Relaxed structures from a DFT study of CuOCp adsorbed on Cu(111)

They can include metastable forms and reference structures, such as a clean host or a free molecule. Learned potentials proposed many of the starting structures, and made any amorphous part.

A slab (C5Cu65H5O), relaxed in rev-vdW-DF2 with the first 32 atoms held:
76
Lattice="10.2041 0 0 -5.102 8.837 0 0 0 22.5" pbc="T T F"
Cu 1.276 0.736 6
Cu 3.826 0.736 6
Cu 6.378 0.736 6
Cu 8.929 0.736 6
Cu 0 2.946 6
Cu 2.551 2.946 6
Cu 5.102 2.946 6
Cu 7.653 2.946 6
Cu -1.276 5.155 6
Cu 1.275 5.155 6
Cu 3.826 5.155 6
Cu 6.378 5.155 6
Cu -2.551 7.364 6
Cu 0 7.364 6
Cu 2.551 7.364 6
Cu 5.102 7.364 6
Cu 0 0 8.083
Cu 2.551 0 8.083
Cu 5.102 0 8.083
Cu 7.653 0 8.083
Cu -1.276 2.209 8.083
Cu 1.275 2.209 8.083
Cu 3.826 2.209 8.083
Cu 6.378 2.209 8.083
Cu -2.551 4.418 8.083
Cu 0 4.418 8.083
Cu 2.551 4.418 8.083
Cu 5.102 4.418 8.083
Cu -3.827 6.628 8.083
Cu -1.276 6.628 8.083
Cu 1.276 6.628 8.083
Cu 3.826 6.628 8.083
Cu 5.076 1.489 10.137
Cu 1.253 3.691 10.129
Cu 3.81 3.691 10.125
Cu 6.35 3.697 10.137
Cu 2.532 5.906 10.129
Cu -3.86 8.12 10.133
Cu -0.03 1.477 10.153
Cu 2.513 1.478 10.162
Cu 7.651 1.474 10.172
Cu -1.305 3.711 10.16
Cu -2.565 5.895 10.16
Cu -0.043 5.916 10.191
Cu 5.078 5.922 10.161
Cu -1.286 8.111 10.16
Cu 1.235 8.111 10.16
Cu 3.808 8.124 10.153
Cu -2.573 7.377 12.121
Cu 1.296 0.828 12.234
Cu 3.813 0.766 12.205
Cu 6.336 0.768 12.198
Cu -0.023 2.993 12.151
Cu 2.542 2.98 12.192
Cu 5.071 2.963 12.21
Cu 7.605 2.965 12.198
Cu 3.792 5.145 12.191
Cu 1.276 5.154 12.157
Cu 6.345 5.152 12.205
Cu 5.033 7.3 12.234
Cu 2.498 7.36 12.152
Cu 8.849 0.782 12.303
Cu -1.31 5.159 12.33
Cu -0.021 7.391 12.331
O -5.086 8.828 13.506
Cu -3.614 7.975 14.244
H -0.299 4.492 14.563
C -0.757 5.48 14.637
C -0.028 6.738 14.638
H 1.057 6.83 14.564
C -2.056 5.732 15.079
C -0.892 7.739 15.08
H -2.823 4.981 15.261
C -2.196 7.154 15.336
H -0.622 8.778 15.263
H -2.782 7.494 16.21

A slab (C5Cu65H5O), relaxed in rev-vdW-DF2 with the first 32 atoms held:
76
Lattice="10.2041 0 0 -5.102 8.837 0 0 0 22.5" pbc="T T F"
Cu 1.276 0.736 6
Cu 3.826 0.736 6
Cu 6.378 0.736 6
Cu 8.929 0.736 6
Cu 0 2.946 6
Cu 2.551 2.946 6
Cu 5.102 2.946 6
Cu 7.653 2.946 6
Cu -1.276 5.155 6
Cu 1.275 5.155 6
Cu 3.826 5.155 6
Cu 6.378 5.155 6
Cu -2.551 7.364 6
Cu 0 7.364 6
Cu 2.551 7.364 6
Cu 5.102 7.364 6
Cu 0 0 8.083
Cu 2.551 0 8.083
Cu 5.102 0 8.083
Cu 7.653 0 8.083
Cu -1.276 2.209 8.083
Cu 1.275 2.209 8.083
Cu 3.826 2.209 8.083
Cu 6.378 2.209 8.083
Cu -2.551 4.418 8.083
Cu 0 4.418 8.083
Cu 2.551 4.418 8.083
Cu 5.102 4.418 8.083
Cu -3.827 6.628 8.083
Cu -1.276 6.628 8.083
Cu 1.276 6.628 8.083
Cu 3.826 6.628 8.083
Cu 5.075 1.49 10.137
Cu 1.253 3.692 10.13
Cu 3.81 3.693 10.126
Cu 6.35 3.698 10.137
Cu 2.531 5.907 10.13
Cu -3.861 8.121 10.133
Cu -0.03 1.479 10.153
Cu 2.513 1.48 10.161
Cu 7.65 1.476 10.172
Cu -1.305 3.713 10.16
Cu -2.566 5.896 10.16
Cu -0.043 5.918 10.191
Cu 5.078 5.923 10.162
Cu -1.287 8.112 10.16
Cu 1.235 8.112 10.16
Cu 3.808 8.125 10.154
Cu -2.576 7.379 12.123
Cu 1.294 0.832 12.232
Cu 3.811 0.767 12.206
Cu 6.335 0.77 12.197
Cu -0.024 2.998 12.153
Cu 2.542 2.983 12.191
Cu 5.07 2.965 12.21
Cu 7.604 2.969 12.199
Cu 3.791 5.147 12.192
Cu 1.275 5.157 12.158
Cu 6.344 5.154 12.205
Cu 5.033 7.303 12.237
Cu 2.497 7.362 12.152
Cu 8.847 0.786 12.301
Cu -1.311 5.164 12.329
Cu -0.023 7.394 12.33
O -5.09 8.833 13.503
Cu -3.61 7.998 14.246
H -0.324 4.523 14.567
C -0.775 5.513 14.648
C -0.039 6.767 14.637
H 1.046 6.853 14.554
C -2.067 5.774 15.104
C -0.893 7.775 15.085
H -2.837 5.029 15.295
H -0.615 8.813 15.263
C -2.195 7.197 15.358
H -2.781 7.55 16.227

A slab (C5Cu65H5O), relaxed in rev-vdW-DF2 with the first 32 atoms held:
76
Lattice="10.2041 0 0 -5.102 8.837 0 0 0 22.5" pbc="T T F"
Cu 1.276 0.736 6
Cu 3.826 0.736 6
Cu 6.378 0.736 6
Cu 8.929 0.736 6
Cu 0 2.946 6
Cu 2.551 2.946 6
Cu 5.102 2.946 6
Cu 7.653 2.946 6
Cu -1.276 5.155 6
Cu 1.275 5.155 6
Cu 3.826 5.155 6
Cu 6.378 5.155 6
Cu -2.551 7.364 6
Cu 0 7.364 6
Cu 2.551 7.364 6
Cu 5.102 7.364 6
Cu 0 0 8.083
Cu 2.551 0 8.083
Cu 5.102 0 8.083
Cu 7.653 0 8.083
Cu -1.276 2.209 8.083
Cu 1.275 2.209 8.083
Cu 3.826 2.209 8.083
Cu 6.378 2.209 8.083
Cu -2.551 4.418 8.083
Cu 0 4.418 8.083
Cu 2.551 4.418 8.083
Cu 5.102 4.418 8.083
Cu -3.827 6.628 8.083
Cu -1.276 6.628 8.083
Cu 1.276 6.628 8.083
Cu 3.826 6.628 8.083
Cu -0.02 1.489 10.132
Cu 7.63 1.492 10.13
Cu -1.304 3.705 10.128
Cu -2.57 5.907 10.129
Cu -0.021 5.901 10.144
Cu 5.076 5.904 10.142
Cu -3.852 8.11 10.138
Cu 2.532 1.486 10.152
Cu 5.064 1.493 10.154
Cu 1.258 3.696 10.162
Cu 3.801 3.692 10.15
Cu 6.332 3.692 10.169
Cu 2.519 5.915 10.195
Cu -1.3 8.139 10.175
Cu 1.262 8.102 10.157
Cu 3.785 8.106 10.169
Cu 6.379 0.756 12.14
Cu 1.205 0.723 12.174
Cu 8.904 0.776 12.184
Cu -0.065 2.965 12.195
Cu 2.425 2.957 12.204
Cu 7.644 2.969 12.194
Cu -1.316 5.171 12.197
Cu 3.832 5.204 12.178
Cu 6.374 5.193 12.198
Cu -2.586 7.371 12.199
Cu -0.035 7.368 12.182
Cu 5.086 7.385 12.201
Cu 3.786 0.701 12.291
Cu 5.152 3.004 12.266
Cu 1.218 5.165 12.256
Cu 2.531 7.39 12.342
O 3.812 2.264 13.497
Cu 3.483 3.926 14.267
H 2.372 8.553 14.488
C 2.378 7.468 14.617
H 0.174 6.993 14.755
C 1.206 6.659 14.868
C 3.508 6.723 14.998
H 4.531 7.095 15.043
C 1.615 5.441 15.396
C 3.068 5.43 15.469
H 0.96 4.641 15.735
H 3.612 4.925 16.283

A slab (C5Cu65H5O), relaxed in rev-vdW-DF2 with the first 32 atoms held:
76
Lattice="10.2041 0 0 -5.102 8.837 0 0 0 22.5" pbc="T T F"
Cu 1.276 0.736 6
Cu 3.826 0.736 6
Cu 6.378 0.736 6
Cu 8.929 0.736 6
Cu 0 2.946 6
Cu 2.551 2.946 6
Cu 5.102 2.946 6
Cu 7.653 2.946 6
Cu -1.276 5.155 6
Cu 1.275 5.155 6
Cu 3.826 5.155 6
Cu 6.378 5.155 6
Cu -2.551 7.364 6
Cu 0 7.364 6
Cu 2.551 7.364 6
Cu 5.102 7.364 6
Cu 0 0 8.083
Cu 2.551 0 8.083
Cu 5.102 0 8.083
Cu 7.653 0 8.083
Cu -1.276 2.209 8.083
Cu 1.275 2.209 8.083
Cu 3.826 2.209 8.083
Cu 6.378 2.209 8.083
Cu -2.551 4.418 8.083
Cu 0 4.418 8.083
Cu 2.551 4.418 8.083
Cu 5.102 4.418 8.083
Cu -3.827 6.628 8.083
Cu -1.276 6.628 8.083
Cu 1.276 6.628 8.083
Cu 3.826 6.628 8.083
Cu 2.529 1.49 10.149
Cu -1.295 3.694 10.147
Cu 3.807 3.693 10.148
Cu -2.575 5.9 10.128
Cu -0.035 5.905 10.128
Cu 2.527 5.901 10.132
Cu 5.082 5.909 10.137
Cu -3.85 8.118 10.142
Cu 1.247 8.111 10.129
Cu -0.037 1.49 10.198
Cu 5.064 1.496 10.155
Cu 7.644 1.484 10.158
Cu 1.251 3.691 10.161
Cu 6.334 3.682 10.179
Cu -1.308 8.136 10.17
Cu 3.801 8.133 10.168
Cu 6.357 0.724 12.138
Cu 1.235 0.708 12.179
Cu 7.634 2.97 12.188
Cu 2.482 3.056 12.19
Cu -1.31 5.184 12.194
Cu 1.225 5.204 12.193
Cu 3.804 5.224 12.173
Cu 6.354 5.18 12.199
Cu -2.588 7.348 12.199
Cu -0.027 7.361 12.195
Cu 2.503 7.365 12.183
Cu 5.077 7.367 12.2
Cu 3.796 0.665 12.27
Cu 8.893 0.732 12.336
Cu -0.035 2.99 12.268
Cu 5.109 2.998 12.292
O 3.764 2.194 13.499
Cu 2.135 1.717 14.262
H 7.835 0.202 14.506
C 8.737 0.808 14.621
H 7.896 2.908 14.638
C 8.755 2.247 14.777
C 9.976 0.311 15.055
H 5.137 8.096 15.16
C -0.211 2.62 15.288
C 0.598 1.424 15.459
H 0.088 3.63 15.566
H 1.303 1.315 16.3

A slab (C5Cu65H5O), relaxed in rev-vdW-DF2 with the first 32 atoms held:
76
Lattice="10.2041 0 0 -5.102 8.837 0 0 0 22.5" pbc="T T F"
Cu 1.276 0.736 6
Cu 3.826 0.736 6
Cu 6.378 0.736 6
Cu 8.929 0.736 6
Cu 0 2.946 6
Cu 2.551 2.946 6
Cu 5.102 2.946 6
Cu 7.653 2.946 6
Cu -1.276 5.155 6
Cu 1.275 5.155 6
Cu 3.826 5.155 6
Cu 6.378 5.155 6
Cu -2.551 7.364 6
Cu 0 7.364 6
Cu 2.551 7.364 6
Cu 5.102 7.364 6
Cu 0 0 8.083
Cu 2.551 0 8.083
Cu 5.102 0 8.083
Cu 7.653 0 8.083
Cu -1.276 2.209 8.083
Cu 1.275 2.209 8.083
Cu 3.826 2.209 8.083
Cu 6.378 2.209 8.083
Cu -2.551 4.418 8.083
Cu 0 4.418 8.083
Cu 2.551 4.418 8.083
Cu 5.102 4.418 8.083
Cu -3.827 6.628 8.083
Cu -1.276 6.628 8.083
Cu 1.276 6.628 8.083
Cu 3.826 6.628 8.083
Cu 2.528 1.483 10.138
Cu 7.624 1.484 10.13
Cu 3.809 3.702 10.146
Cu -0.017 5.903 10.146
Cu -3.85 8.124 10.146
Cu -1.3 8.107 10.128
Cu 1.24 8.114 10.13
Cu 3.801 8.112 10.133
Cu -0.024 1.507 10.175
Cu 5.071 1.507 10.169
Cu -1.283 3.693 10.155
Cu 1.243 3.698 10.185
Cu 6.342 3.706 10.155
Cu -2.603 5.896 10.168
Cu 2.526 5.899 10.167
Cu 5.079 5.905 10.152
Cu 7.641 2.938 12.144
Cu 3.797 0.715 12.194
Cu 6.354 0.733 12.196
Cu 8.881 0.744 12.186
Cu 1.25 0.752 12.221
Cu 2.527 2.912 12.155
Cu -1.312 5.19 12.172
Cu 3.749 5.258 12.204
Cu -2.579 7.392 12.199
Cu -0.035 7.384 12.202
Cu 2.499 7.41 12.198
Cu 5.074 7.436 12.174
Cu 5.079 2.873 12.267
Cu -0.023 2.973 12.329
Cu 1.23 5.187 12.273
Cu 6.381 5.21 12.291
O 5.037 4.404 13.499
Cu 3.434 3.865 14.275
H -1.016 2.836 14.43
C 0.038 3.088 14.594
H 0.939 1.055 14.867
C 1.045 2.138 14.917
H -0.082 5.301 14.947
C 0.506 4.385 14.962
C 2.139 2.834 15.51
C 1.789 4.24 15.549
H 2.916 2.346 16.104
H 2.287 5.014 16.135
